Relaxed point defects in InTeCdAs (R3m)

Each is one defect in a periodic cell, named by the atoms that it adds and removes. Nearby atoms may have rearranged, and its site needn't be the most stable one. Unless it was free, the lattice is the bulk crystal's, which may come from another functional.

One Te vacancy (As12Cd12In12Te11, charge +2), relaxed in r2SCAN+rVV10:
47
Lattice="-8.8274 2.5482 -7.3861 -2.2068 -8.9189 -7.3861 -11.0342 1.2741 7.3861" pbc="T T T"
Cd -11.045 -3.426 -10.542
As -4.462 -7.632 -8.19
As -8.839 -0.053 -8.208
As -15.47 -3.82 -8.127
As -6.592 -3.807 -8.133
As -11.032 -3.823 -8.019
In -17.651 -5.141 -7.419
In -8.771 -5.064 -7.351
In -15.461 -1.28 -7.359
In -11.082 -1.226 -7.376
In -13.279 -5.063 -7.337
Te -4.429 -5.17 -4.578
Te -17.735 -5.049 -4.577
Te -19.856 -1.405 -4.579
Te -6.688 -1.26 -4.583
Te -13.149 2.595 -4.554
Te -13.257 -5.08 -4.511
Te -8.837 -5.108 -4.528
Te -15.414 -1.265 -4.539
Te -10.941 -1.214 -4.545
Cd -11.041 -6.394 -3.417
Cd -15.507 -6.331 -3.434
Cd -4.472 -2.586 -3.45
Cd -13.172 -2.508 -3.418
Cd -15.373 1.297 -3.418
Cd -6.643 -6.346 -3.327
Cd -8.812 -2.59 -3.329
Cd -17.586 -2.525 -3.339
Cd -6.277 1.06 -3.171
Cd -11.353 1.095 -3.124
As -11.008 -6.362 -0.793
As -4.456 -2.571 -0.829
As -13.23 -2.515 -0.807
As -15.409 1.261 -0.808
As -8.839 -2.571 -0.743
As -6.627 1.28 -0.652
As -11.021 1.284 -0.606
In -15.399 -3.801 -0.041
In -11.071 -3.808 -0.034
In -4.406 -0.06 0.003
In -17.612 0.031 -0.047
In -8.819 -0.049 0.043
In -13.251 -0.009 0.083
Te -13.259 -0.017 2.899
Te -8.82 -0.046 2.872
Cd -11.029 -1.378 3.933
In -11.042 1.265 6.908

One Te vacancy (As12Cd12In12Te11, charge -1, atomic moments summing to 0.6 μB), relaxed in r2SCAN+rVV10:
47
Lattice="-8.8274 2.5482 -7.3861 -2.2068 -8.9189 -7.3861 -11.0342 1.2741 7.3861" pbc="T T T"
Cd -11.06 -4.564 -10.903
As -11.044 -3.87 -8.265
As -4.423 -7.637 -8.114
As -15.444 -3.839 -8.129
As -6.641 -3.834 -8.099
As -8.824 -0.007 -8.113
In -13.211 -5.133 -7.384
In -8.874 -5.126 -7.358
In -11.019 -1.324 -7.411
In -17.656 -5.082 -7.324
In -4.422 -5.09 -7.339
In -6.62 -1.281 -7.342
In -8.869 2.527 -7.159
Te -17.886 -5.162 -4.462
Te -4.28 -5.207 -4.465
Te -8.881 -5.137 -4.491
Te -13.278 -5.04 -4.513
Te -20.025 -1.453 -4.464
Te -15.451 -1.285 -4.515
Te -10.941 -1.059 -4.528
Te -6.643 -1.112 -4.468
Te -13.003 2.511 -4.542
Cd -10.314 1.685 -3.619
Cd -7.268 1.614 -3.515
Cd -6.611 -6.388 -3.38
Cd -15.527 -6.332 -3.352
Cd -8.828 -2.544 -3.377
Cd -4.376 -2.535 -3.406
Cd -13.134 -2.437 -3.364
Cd -15.289 1.299 -3.37
Cd -11.128 -6.434 -3.304
Cd -17.67 -2.565 -3.349
As -10.995 1.296 -0.965
As -6.669 1.283 -0.879
As -4.407 -2.551 -0.776
As -11.069 -6.396 -0.674
As -13.228 -2.554 -0.742
As -8.839 -2.541 -0.74
As -15.444 1.284 -0.748
In -13.184 0.031 -0.071
In -6.617 -3.822 -0.002
In -8.849 0.04 0.005
In -4.451 0.028 -0.032
In -11.02 -3.839 0.062
Te -13.179 0.028 2.82
Te -8.792 -0.076 2.875
Cd -11.038 -1.376 4.033

One As vacancy (As11Cd12In12Te12, charge -3), relaxed in r2SCAN+rVV10:
47
Lattice="-8.8274 2.5482 -7.3861 -2.2068 -8.9189 -7.3861 -11.0342 1.2741 7.3861" pbc="T T T"
Te -11.031 -6.319 -12.14
Cd -11.024 -3.915 -10.707
As -4.511 -7.53 -8.198
As -15.334 -3.828 -8.152
As -11.031 -3.828 -8.091
As -6.644 -3.782 -8.142
As -8.821 0.187 -8.013
In -17.858 -4.747 -7.919
In -10.967 -1.235 -7.373
In -8.825 -5.093 -7.275
In -13.182 -5.122 -7.222
Te -17.741 -5.04 -4.853
Te -15.424 -1.395 -4.558
Te -13.273 2.537 -4.554
Te -4.384 -5.081 -4.548
Te -11.015 -1.275 -4.498
Te -6.661 -1.299 -4.526
Te -9.01 -5.264 -4.421
Te -19.915 -1.171 -4.36
Te -13.061 -5.229 -4.349
Cd -6.628 1.366 -3.467
Cd -6.604 -6.33 -3.394
Cd -15.568 -6.164 -3.434
Cd -17.718 -2.613 -3.389
Cd -4.384 -2.514 -3.376
Cd -15.466 1.158 -3.364
Cd -10.959 1.351 -3.422
Cd -8.818 -2.671 -3.313
Cd -13.201 -2.601 -3.288
Cd -11.027 -6.801 -2.667
As -4.388 -2.515 -0.754
As -11.038 1.279 -0.787
As -6.683 1.303 -0.833
As -8.947 -2.684 -0.696
As -13.125 -2.614 -0.679
As -15.458 1.348 -0.747
In -12.979 -7.181 -0.433
In -6.621 -3.806 -0.067
In -8.845 -0.092 -0.061
In -15.438 -3.725 -0.045
In -13.251 -0.018 -0.009
In -17.675 0.061 -0.039
In -4.448 0.065 -0.043
In -11.025 -4.495 0.191
Te -8.809 -0.059 2.791
Te -13.232 0.105 2.866
Cd -11.022 -1.164 4.155

One As vacancy (As11Cd12In12Te12, charge -1), relaxed in r2SCAN+rVV10:
47
Lattice="-8.8274 2.5482 -7.3861 -2.2068 -8.9189 -7.3861 -11.0342 1.2741 7.3861" pbc="T T T"
Te -11.017 -6.365 -12.252
Cd -11.048 -3.968 -10.791
As -4.523 -7.617 -8.178
As -11.017 -3.895 -8.159
As -8.856 -0.071 -8.15
As -15.327 -3.824 -8.128
As -6.63 -3.822 -8.115
In -17.728 -4.858 -7.604
In -4.42 -5.101 -7.383
In -15.389 -1.277 -7.378
In -11.037 -1.334 -7.4
In -13.169 -5.138 -7.24
In -8.826 -5.101 -7.216
Te -17.715 -5.104 -4.703
Te -19.905 -1.322 -4.624
Te -4.415 -5.101 -4.527
Te -15.504 -1.316 -4.525
Te -11.022 -1.272 -4.534
Te -6.62 -1.28 -4.535
Te -13.238 2.559 -4.533
Te -13.093 -5.187 -4.372
Te -9.073 -5.254 -4.318
Cd -15.499 -6.257 -3.409
Cd -6.656 -6.317 -3.367
Cd -17.736 -2.627 -3.358
Cd -13.245 -2.56 -3.412
Cd -8.801 -2.62 -3.4
Cd -4.372 -2.527 -3.386
Cd -15.449 1.253 -3.395
Cd -10.927 1.34 -3.449
Cd -6.707 1.343 -3.435
Cd -11.182 -6.516 -2.342
As -13.214 -2.585 -0.786
As -8.727 -2.462 -0.769
As -4.384 -2.531 -0.766
As -15.47 1.348 -0.775
As -11.028 1.275 -0.804
As -6.671 1.322 -0.796
In -13.162 -7.565 -0.527
In -10.895 -3.807 -0.093
In -17.652 0.014 -0.012
In -13.235 0.027 0.009
In -4.474 0.028 -0.006
In -8.825 0.078 0.12
Te -13.192 0.033 2.854
Te -8.818 0.136 2.988
Cd -10.972 -1.34 4.005

One As vacancy (As11Cd12In12Te12, charge -2, atomic moments summing to 0.5 μB), relaxed in r2SCAN+rVV10:
47
Lattice="-8.8274 2.5482 -7.3861 -2.2068 -8.9189 -7.3861 -11.0342 1.2741 7.3861" pbc="T T T"
Te -11.029 -6.334 -12.174
Cd -11.027 -3.904 -10.76
As -4.541 -7.586 -8.204
As -6.658 -3.812 -8.16
As -11.021 -3.877 -8.129
As -15.285 -3.84 -8.146
As -8.87 -0.003 -8.124
In -17.66 -4.977 -7.775
In -11.036 -1.307 -7.393
In -13.152 -5.131 -7.174
In -8.825 -5.094 -7.218
Te -17.717 -5.088 -4.811
Te -4.41 -5.093 -4.557
Te -19.909 -1.251 -4.594
Te -15.497 -1.339 -4.563
Te -11.018 -1.257 -4.523
Te -6.644 -1.283 -4.549
Te -13.241 2.533 -4.549
Te -9.047 -5.255 -4.338
Te -13.045 -5.202 -4.311
Cd -6.66 1.349 -3.451
Cd -6.63 -6.338 -3.394
Cd -15.513 -6.211 -3.444
Cd -17.751 -2.628 -3.411
Cd -13.242 -2.556 -3.394
Cd -8.807 -2.637 -3.372
Cd -4.389 -2.526 -3.394
Cd -15.486 1.227 -3.427
Cd -10.936 1.347 -3.392
Cd -10.978 -6.567 -2.12
As -13.238 -2.555 -0.774
As -4.408 -2.531 -0.772
As -15.445 1.243 -0.804
As -11.026 1.282 -0.755
As -6.684 1.326 -0.81
As -8.819 -2.515 -0.741
In -13.147 -7.473 -0.431
In -10.997 -3.998 -0.118
In -15.475 -3.785 -0.04
In -6.615 -3.825 -0.036
In -17.681 0.017 -0.038
In -13.23 -0.005 0.018
In -4.48 0.041 -0.031
In -8.822 0.022 0.104
Te -13.21 0.054 2.867
Te -8.81 0.175 2.978
Cd -10.959 -1.273 4.032

One Cd vacancy (As12Cd11In12Te12, charge -2), relaxed in r2SCAN+rVV10:
47
Lattice="-8.8274 2.5482 -7.3861 -2.2068 -8.9189 -7.3861 -11.0342 1.2741 7.3861" pbc="T T T"
Te -11 -6.35 -11.958
Cd -11.022 -3.817 -10.706
As -4.402 -7.643 -8.182
As -15.466 -3.841 -8.161
As -8.822 0.013 -8.177
As -11.039 -3.838 -8.094
As -6.646 -3.837 -8.114
In -17.771 -5.028 -7.454
In -15.482 -1.293 -7.381
In -11.018 -1.27 -7.371
In -13.276 -5.066 -7.233
In -8.825 -5.094 -7.189
Te -17.658 -5.116 -4.572
Te -19.88 -1.263 -4.568
Te -4.444 -5.118 -4.519
Te -15.473 -1.286 -4.52
Te -11.03 -1.253 -4.515
Te -6.652 -1.289 -4.517
Te -13.224 2.542 -4.517
Te -9.126 -5.268 -4.399
Te -13.007 -5.199 -4.443
Cd -15.341 -6.277 -3.434
Cd -6.748 -6.303 -3.412
Cd -8.831 -2.689 -3.406
Cd -17.699 -2.574 -3.356
Cd -13.249 -2.636 -3.408
Cd -4.398 -2.543 -3.37
Cd -15.53 1.313 -3.405
Cd -10.988 1.303 -3.326
Cd -6.612 1.284 -3.321
As -11.038 -6.372 -1.186
As -8.855 -2.554 -0.769
As -13.228 -2.547 -0.773
As -15.445 1.285 -0.769
As -4.425 -2.554 -0.749
As -11 1.294 -0.711
As -6.639 1.28 -0.708
In -13.13 -7.578 -0.076
In -11.035 -3.954 -0.066
In -15.433 -3.818 0.003
In -17.649 0.011 0.005
In -13.224 0.014 0.009
In -4.403 0.015 0.013
In -8.82 -0.043 0.159
Te -13.222 0.008 2.868
Te -8.795 0.268 2.947
Cd -10.891 -1.224 3.956

One Cd vacancy (As12Cd11In12Te12, charge -1, atomic moments summing to 0.6 μB), relaxed in r2SCAN+rVV10:
47
Lattice="-8.8274 2.5482 -7.3861 -2.2068 -8.9189 -7.3861 -11.0342 1.2741 7.3861" pbc="T T T"
Te -10.993 -6.346 -11.962
Cd -11.023 -3.812 -10.71
As -4.4 -7.642 -8.175
As -15.467 -3.838 -8.153
As -8.822 0.015 -8.177
As -11.029 -3.831 -8.101
As -6.647 -3.836 -8.105
In -17.768 -5.023 -7.452
In -15.472 -1.287 -7.381
In -11.016 -1.264 -7.38
In -6.62 -1.265 -7.377
In -13.25 -5.072 -7.269
In -8.821 -5.094 -7.191
Te -17.643 -5.113 -4.574
Te -19.874 -1.261 -4.565
Te -13.011 -5.201 -4.452
Te -4.455 -5.124 -4.519
Te -15.473 -1.294 -4.515
Te -11.03 -1.254 -4.519
Te -6.66 -1.292 -4.517
Te -13.236 2.55 -4.521
Te -9.171 -5.28 -4.401
Cd -15.347 -6.308 -3.421
Cd -6.755 -6.295 -3.404
Cd -8.825 -2.696 -3.398
Cd -13.225 -2.609 -3.379
Cd -4.41 -2.55 -3.368
Cd -15.506 1.31 -3.388
Cd -17.703 -2.58 -3.341
Cd -10.974 1.312 -3.337
Cd -6.601 1.281 -3.327
As -11.043 -6.368 -1.187
As -13.231 -2.552 -0.755
As -8.856 -2.556 -0.763
As -4.425 -2.552 -0.75
As -15.455 1.29 -0.762
As -11.006 1.288 -0.725
As -6.632 1.286 -0.715
In -13.128 -7.58 -0.076
In -11.03 -3.955 -0.056
In -15.439 -3.821 0.007
In -13.226 0.015 0.006
In -4.399 0.014 0.004
In -8.81 -0.032 0.133
Te -13.236 -0.004 2.861
Te -8.808 0.273 2.936
Cd -10.907 -1.223 3.96

One In vacancy (As12Cd12In11Te12, charge -3), relaxed in r2SCAN+rVV10:
47
Lattice="-8.8274 2.5482 -7.3861 -2.2068 -8.9189 -7.3861 -11.0342 1.2741 7.3861" pbc="T T T"
Te -11.036 -6.379 -12.289
Cd -11.019 -4.031 -10.83
As -11.051 -3.84 -8.2
As -6.63 -3.823 -8.166
As -15.444 -3.824 -8.147
As -4.222 -7.722 -7.967
As -8.799 0.216 -7.972
In -10.897 -1.261 -7.452
In -4.453 -5.178 -7.433
In -13.232 -5.104 -7.352
In -8.842 -5.103 -7.4
In -17.735 -5.023 -7.424
In -6.716 -1.258 -7.432
Te -17.64 -5.146 -4.537
Te -13.249 -5.13 -4.503
Te -8.859 -5.115 -4.53
Te -4.38 -5.075 -4.535
Te -15.465 -1.284 -4.54
Te -11.043 -1.267 -4.547
Te -6.577 -1.265 -4.535
Te -19.902 -1.24 -4.535
Te -13.235 2.536 -4.549
Cd -6.585 -6.362 -3.387
Cd -17.709 -2.579 -3.403
Cd -13.226 -2.553 -3.353
Cd -8.8 -2.522 -3.389
Cd -15.443 1.291 -3.36
Cd -10.856 1.372 -3.445
Cd -6.783 1.381 -3.448
Cd -4.348 -2.521 -3.348
Cd -11.023 -6.362 -3.168
Cd -15.475 -6.344 -3.161
As -8.825 -2.543 -0.763
As -11.036 1.276 -0.813
As -6.648 1.272 -0.815
As -13.244 -2.564 -0.739
As -4.359 -2.515 -0.732
As -15.466 1.279 -0.744
As -11.243 -6.493 -0.583
In -4.342 0.116 -0.067
In -11.006 -3.931 -0.037
In -6.577 -3.798 -0.025
In -13.249 -0.003 0.012
In -8.833 0.013 0.028
Te -13.167 0.04 2.874
Te -8.858 0.014 2.877
Cd -11.015 -1.311 4.219

One In vacancy (As12Cd12In11Te12, charge -2, atomic moments summing to 0.6 μB), relaxed in r2SCAN+rVV10:
47
Lattice="-8.8274 2.5482 -7.3861 -2.2068 -8.9189 -7.3861 -11.0342 1.2741 7.3861" pbc="T T T"
Te -11.062 -6.384 -12.35
Cd -11.009 -4.056 -10.832
As -11.043 -3.849 -8.204
As -6.628 -3.83 -8.156
As -15.447 -3.824 -8.143
As -4.318 -7.666 -8.009
As -8.797 0.145 -8
In -13.232 -5.099 -7.358
In -8.84 -5.103 -7.376
In -4.398 -5.105 -7.372
In -17.735 -5.01 -7.416
In -10.925 -1.275 -7.432
In -6.644 -1.256 -7.394
Te -17.649 -5.147 -4.523
Te -13.231 -5.124 -4.512
Te -8.866 -5.121 -4.52
Te -4.378 -5.08 -4.507
Te -19.903 -1.254 -4.525
Te -15.467 -1.284 -4.538
Te -11.042 -1.268 -4.544
Te -6.588 -1.255 -4.523
Te -13.238 2.538 -4.537
Cd -10.857 1.372 -3.456
Cd -6.799 1.4 -3.455
Cd -6.602 -6.363 -3.379
Cd -17.697 -2.575 -3.396
Cd -13.231 -2.551 -3.363
Cd -8.811 -2.534 -3.386
Cd -15.454 1.286 -3.367
Cd -4.343 -2.507 -3.344
Cd -15.441 -6.356 -3.218
Cd -11.025 -6.368 -3.155
As -8.826 -2.543 -0.763
As -15.448 1.295 -0.751
As -11.019 1.285 -0.825
As -6.651 1.283 -0.823
As -13.216 -2.551 -0.748
As -4.373 -2.53 -0.732
As -11.256 -6.497 -0.573
In -10.992 -3.937 -0.029
In -6.594 -3.806 -0.018
In -13.223 0.015 -0.005
In -8.828 0.008 0.029
In -4.382 0.074 -0.032
Te -13.171 0.03 2.856
Te -8.856 0.021 2.873
Cd -11.008 -1.306 4.186

One interstitial Te atom (As12Cd12In12Te13, charge -2), loosely relaxed in r2SCAN+rVV10:
49
Lattice="-8.8274 2.5482 -7.3861 -2.2068 -8.9189 -7.3861 -11.0342 1.2741 7.3861" pbc="T T T"
Te -11.015 -6.28 -11.847
Cd -10.689 -3.826 -10.475
As -7.493 -3.319 -8.588
As -4.471 -7.639 -8.192
As -8.905 0.185 -8.1
As -8.843 -7.563 -8.036
As -15.572 -3.785 -8.024
As -11.117 -3.809 -7.909
In -17.737 -5.128 -7.371
In -11.035 -1.213 -7.4
In -6.733 -1.109 -7.351
In -2.311 -8.787 -7.323
In -13.355 -5.03 -7.327
In -8.899 -5.077 -7.115
Te -5.944 -4.28 -6.514
Te -17.64 -5.276 -4.556
Te -15.216 -1.194 -4.628
Te -10.833 -1.157 -4.573
Te -13.347 -5.119 -4.473
Te -19.583 -1.377 -4.507
Te -6.541 -1.192 -4.458
Te -13.241 2.612 -4.478
Te -8.899 -5.162 -4.251
Te -4.159 -5.246 -4.239
Cd -12.962 -2.5 -3.456
Cd -15.454 -6.687 -3.383
Cd -17.186 -2.752 -3.411
Cd -15.457 1.296 -3.377
Cd -4.352 -2.629 -3.337
Cd -8.716 -2.524 -3.318
Cd -6.661 1.327 -3.257
Cd -11.01 1.357 -3.315
Cd -11.178 -6.361 -3.218
Cd -6.498 -6.323 -3.222
In -15.482 -3.736 -1.302
As -13.126 -2.522 -0.862
As -15.482 1.247 -0.775
As -8.815 -2.468 -0.714
As -4.397 -2.469 -0.741
As -11.06 1.34 -0.713
As -11.099 -6.336 -0.63
In -13.242 -0.02 -0.09
In -6.597 -3.742 -0.05
In -8.85 0.071 0.045
In -11.005 -3.77 0.052
In -4.422 0.066 0.057
Te -13.165 -0.223 2.741
Te -8.844 0.044 2.894
Cd -10.953 -1.387 4.078

One interstitial Te atom (As12Cd12In12Te13, charge -1, atomic moments summing to 0.6 μB), loosely relaxed in r2SCAN+rVV10:
49
Lattice="-8.8274 2.5482 -7.3861 -2.2068 -8.9189 -7.3861 -11.0342 1.2741 7.3861" pbc="T T T"
Te -11.018 -6.276 -11.86
Cd -10.679 -3.82 -10.504
As -7.514 -3.308 -8.562
As -4.444 -7.725 -8.267
As -8.92 0.193 -8.145
As -15.574 -3.77 -8.011
As -11.146 -3.799 -7.944
In -11.04 -1.203 -7.4
In -6.747 -1.077 -7.372
In -2.273 -8.799 -7.316
In -17.732 -5.092 -7.314
In -13.367 -5.041 -7.329
In -8.955 -5.101 -7.164
Te -5.945 -4.321 -6.499
Te -10.807 -1.133 -4.586
Te -17.615 -5.246 -4.492
Te -13.323 -5.122 -4.486
Te -19.576 -1.377 -4.516
Te -15.26 -1.208 -4.535
Te -6.531 -1.227 -4.495
Te -13.247 2.633 -4.49
Te -8.892 -5.133 -4.299
Te -4.182 -5.244 -4.202
Cd -15.417 -6.714 -3.464
Cd -12.944 -2.496 -3.542
Cd -15.454 1.334 -3.364
Cd -17.213 -2.75 -3.305
Cd -4.378 -2.635 -3.274
Cd -8.712 -2.517 -3.317
Cd -6.668 1.296 -3.314
Cd -11.024 1.377 -3.331
Cd -11.14 -6.358 -3.247
Cd -6.535 -6.316 -3.209
In -15.293 -3.838 -1.063
As -13.056 -2.476 -0.946
As -15.493 1.293 -0.76
As -11.084 -6.33 -0.658
As -8.822 -2.477 -0.716
As -4.425 -2.457 -0.685
As -11.078 1.334 -0.731
As -6.663 1.342 -0.704
In -13.274 0.005 -0.074
In -6.622 -3.743 0.028
In -8.867 0.063 0.038
In -11.001 -3.781 0.065
In -4.447 0.096 0.061
Te -13.199 -0.272 2.734
Te -8.841 0.05 2.876
Cd -10.947 -1.378 4.04

One interstitial As atom (As13Cd12In12Te12, charge +1), loosely relaxed in r2SCAN+rVV10:
49
Lattice="-8.8274 2.5482 -7.3861 -2.2068 -8.9189 -7.3861 -11.0342 1.2741 7.3861" pbc="T T T"
Te -11.144 -6.32 -11.882
Cd -10.978 -3.773 -10.731
As -14.959 -3.805 -8.401
As -4.617 -7.565 -8.249
As -10.901 -3.786 -8.135
As -6.676 -3.733 -8.059
As -8.938 0.071 -8.148
In -16.937 -5.391 -7.892
In -12.976 -5.171 -7.374
In -11.101 -1.256 -7.381
In -8.793 -5.095 -7.285
In -6.734 -1.163 -7.334
As -18.306 -3.58 -6.689
Te -17.888 -5.146 -4.572
Te -4.304 -5.053 -4.639
Te -15.576 -1.484 -4.625
Te -11.048 -1.25 -4.559
Te -13.301 2.453 -4.617
Te -13.138 -5.121 -4.531
Te -6.698 -1.286 -4.519
Te -19.866 -1.181 -4.521
Te -8.809 -5.15 -4.438
Cd -6.457 -6.431 -3.606
Cd -15.484 1.075 -3.551
Cd -15.391 -6.307 -3.461
Cd -13.253 -2.526 -3.479
Cd -8.901 -2.568 -3.357
Cd -4.473 -2.56 -3.385
Cd -17.778 -2.613 -3.254
Cd -6.826 1.219 -3.298
Cd -11.094 1.271 -3.338
Cd -10.971 -6.453 -3.243
As -13.388 -2.434 -0.885
As -15.466 1.111 -0.926
As -8.913 -2.602 -0.759
As -4.497 -2.58 -0.791
As -11.49 -6.184 -0.67
As -11.038 1.231 -0.742
As -6.719 1.288 -0.708
In -6.691 -3.908 -0.057
In -15.508 -3.754 -0.05
In -4.529 -0.026 -0.069
In -11.264 -3.612 0.023
In -8.865 -0.064 0.039
In -13.26 0.013 -0.003
In -0.332 0.013 0.086
Te -13.347 0.058 2.829
Te -8.86 -0.032 2.888
Cd -11.135 -1.179 4.024

One interstitial As atom (As13Cd12In12Te12, charge -1), loosely relaxed in r2SCAN+rVV10:
49
Lattice="-8.8274 2.5482 -7.3861 -2.2068 -8.9189 -7.3861 -11.0342 1.2741 7.3861" pbc="T T T"
Te -11.197 -6.489 -11.653
Cd -10.899 -3.847 -10.772
As -6.606 -3.724 -8.254
As -4.608 -7.581 -8.195
As -15.196 -3.793 -8.217
As -10.963 -3.81 -8.156
As -8.852 0.16 -8.047
In -17.282 -5.25 -7.659
In -8.745 -5.085 -7.515
In -10.99 -1.252 -7.405
In -13.09 -5.128 -7.343
In -2.536 -8.783 -7.122
As -20.121 -3.742 -6.955
Te -17.62 -5.051 -4.751
Te -8.567 -5.011 -4.692
Te -4.283 -5.113 -4.604
Te -15.403 -1.303 -4.605
Te -11.042 -1.294 -4.551
Te -6.536 -1.255 -4.577
Te -13.28 2.514 -4.56
Te -13.167 -5.155 -4.498
Te -19.825 -1.076 -4.449
Cd -10.749 -6.286 -3.657
Cd -17.648 -2.534 -3.48
Cd -8.772 -2.495 -3.465
Cd -6.526 1.323 -3.473
Cd -6.456 -6.405 -3.432
Cd -15.506 -6.321 -3.428
Cd -13.222 -2.579 -3.392
Cd -4.362 -2.588 -3.386
Cd -15.485 1.231 -3.37
Cd -11.217 1.173 -3.212
As -10.716 -7.626 -1.48
As -8.816 -2.636 -0.873
As -6.654 1.272 -0.86
As -13.249 -2.617 -0.794
As -4.4 -2.552 -0.785
As -15.311 1.072 -0.769
As -11.076 1.217 -0.644
In -8.824 -0.08 -0.153
In -15.507 -3.773 -0.045
In -11.05 -3.765 0.023
In -6.584 -3.82 -0.04
In -4.513 -0.012 -0.029
In -17.655 0.11 -0.033
In -13.202 -0.167 0.071
Te -8.756 -0.028 2.645
Te -13.202 0.005 2.904
Cd -10.905 -1.071 4.128

As in place of one Cd atom (As13Cd11In12Te12, charge +2, atomic moments summing to 0.6 μB), relaxed in r2SCAN+rVV10:
48
Lattice="-8.8274 2.5482 -7.3861 -2.2068 -8.9189 -7.3861 -11.0342 1.2741 7.3861" pbc="T T T"
Te -10.946 -6.339 -12.003
Cd -11.044 -3.806 -10.791
As -4.441 -7.631 -8.163
As -11.03 -3.805 -8.174
As -8.826 -0.025 -8.165
As -15.415 -3.81 -8.074
As -6.644 -3.833 -8.095
In -17.599 -5.131 -7.41
In -13.189 -5.123 -7.436
In -8.862 -5.111 -7.41
In -4.429 -5.101 -7.357
In -11.039 -1.263 -7.38
In -6.631 -1.281 -7.353
In -15.408 -1.254 -7.326
Te -17.642 -5.09 -4.574
Te -19.863 -1.271 -4.577
Te -13.195 -5.095 -4.496
Te -4.469 -5.109 -4.525
Te -15.505 -1.312 -4.498
Te -11.038 -1.269 -4.542
Te -6.653 -1.329 -4.524
Te -13.224 2.539 -4.54
Te -8.89 -5.142 -4.434
Cd -15.473 -6.404 -3.37
As -11.039 -6.38 -3.425
Cd -4.413 -2.557 -3.368
Cd -6.583 1.241 -3.401
Cd -10.945 1.313 -3.443
Cd -6.581 -6.44 -3.283
Cd -17.722 -2.577 -3.317
Cd -13.234 -2.465 -3.333
Cd -8.87 -2.49 -3.287
Cd -15.359 1.231 -3.341
As -11.028 -6.36 -0.867
As -4.409 -2.542 -0.762
As -15.464 1.253 -0.751
As -11.04 1.269 -0.821
As -6.608 1.277 -0.786
As -13.275 -2.536 -0.745
As -8.8 -2.529 -0.691
In -0.059 -0.031 -0.066
In -11.043 -3.739 -0.028
In -13.237 0.015 0.003
In -4.416 -0.002 0.01
In -8.825 0.056 -0.044
Te -13.252 -0.006 2.832
Te -8.796 0.016 2.881
Cd -11.073 -1.28 4.014

Cd in place of one As atom (As11Cd13In12Te12, charge +1, atomic moments summing to 1 μB), loosely relaxed in r2SCAN+rVV10:
48
Lattice="-8.8274 2.5482 -7.3861 -2.2068 -8.9189 -7.3861 -11.0342 1.2741 7.3861" pbc="T T T"
Te -11.064 -6.38 -11.937
Cd -11.043 -3.866 -10.723
As -4.552 -7.586 -8.16
As -15.304 -3.771 -8.17
As -6.619 -3.797 -8.157
As -11.027 -3.828 -8.119
As -8.882 -0.016 -8.086
In -17.372 -5.19 -7.496
In -8.808 -5.073 -7.387
In -13.173 -5.117 -7.289
In -4.441 -5.061 -7.347
In -11.079 -1.291 -7.348
In -6.662 -1.269 -7.345
Te -17.704 -5.052 -4.679
Te -8.759 -5.075 -4.532
Te -4.378 -5.09 -4.526
Te -15.412 -1.354 -4.535
Te -11.033 -1.251 -4.515
Te -6.63 -1.293 -4.519
Te -13.265 2.542 -4.537
Te -13.214 -5.135 -4.425
Te -19.885 -1.228 -4.416
Cd -10.918 -6.546 -3.664
Cd -6.554 -6.386 -3.389
Cd -15.531 -6.321 -3.375
Cd -4.416 -2.554 -3.354
Cd -17.648 -2.545 -3.376
Cd -15.411 1.193 -3.392
Cd -6.614 1.283 -3.42
Cd -13.18 -2.539 -3.324
Cd -8.845 -2.531 -3.349
Cd -11.056 1.297 -3.344
Cd -11.053 -6.368 -0.775
As -8.811 -2.52 -0.752
As -4.417 -2.531 -0.754
As -15.464 1.207 -0.789
As -6.637 1.316 -0.806
As -13.26 -2.541 -0.728
As -11.052 1.284 -0.738
In -6.609 -3.779 0.029
In -8.819 0.033 -0.047
In -4.488 0.005 0.015
In -0.217 -0.018 -0.001
In -13.22 0 0.05
In -11.012 -3.681 0.16
Te -8.846 -0.194 2.791
Te -13.276 0.042 2.873
Cd -11.106 -1.214 4.101

Cd in place of one As atom (As11Cd13In12Te12, charge -1), relaxed in r2SCAN+rVV10:
48
Lattice="-8.8274 2.5482 -7.3861 -2.2068 -8.9189 -7.3861 -11.0342 1.2741 7.3861" pbc="T T T"
Te -11.116 -6.383 -11.979
Cd -11.042 -3.917 -10.7
As -4.663 -7.539 -8.22
As -15.212 -3.771 -8.196
As -6.599 -3.741 -8.183
As -11.035 -3.852 -8.091
As -8.935 0.061 -7.999
In -17.467 -5.036 -7.874
In -2.431 -8.773 -7.517
In -8.775 -5.028 -7.37
In -6.676 -1.2 -7.386
In -11.077 -1.304 -7.348
In -13.15 -5.14 -7.19
Te -17.747 -5.024 -4.88
Te -4.338 -5.065 -4.551
Te -15.35 -1.492 -4.553
Te -8.835 -5.151 -4.524
Te -11.035 -1.26 -4.492
Te -6.646 -1.307 -4.529
Te -13.302 2.541 -4.549
Te -13.03 -5.296 -4.324
Te -19.913 -1.138 -4.255
Cd -15.577 -6.167 -3.455
Cd -6.604 1.328 -3.503
Cd -6.527 -6.344 -3.428
Cd -17.677 -2.593 -3.421
Cd -15.398 1.053 -3.402
Cd -10.722 -6.875 -3.282
Cd -13.106 -2.672 -3.277
Cd -8.843 -2.6 -3.329
Cd -4.399 -2.525 -3.347
Cd -11.068 1.318 -3.328
As -6.678 1.379 -0.871
As -15.45 1.24 -0.799
As -13.194 -2.561 -0.676
As -8.843 -2.501 -0.726
As -4.428 -2.516 -0.741
As -11.101 1.285 -0.721
Cd -11.106 -6.314 -0.617
In -8.826 0.063 -0.108
In -15.461 -3.753 -0.001
In -6.632 -3.78 -0.009
In -4.555 0.044 -0.017
In -13.269 -0.028 0.051
In -10.963 -3.803 0.31
Te -8.82 -0.314 2.717
Te -13.278 0.115 2.891
Cd -11.105 -1.099 4.193
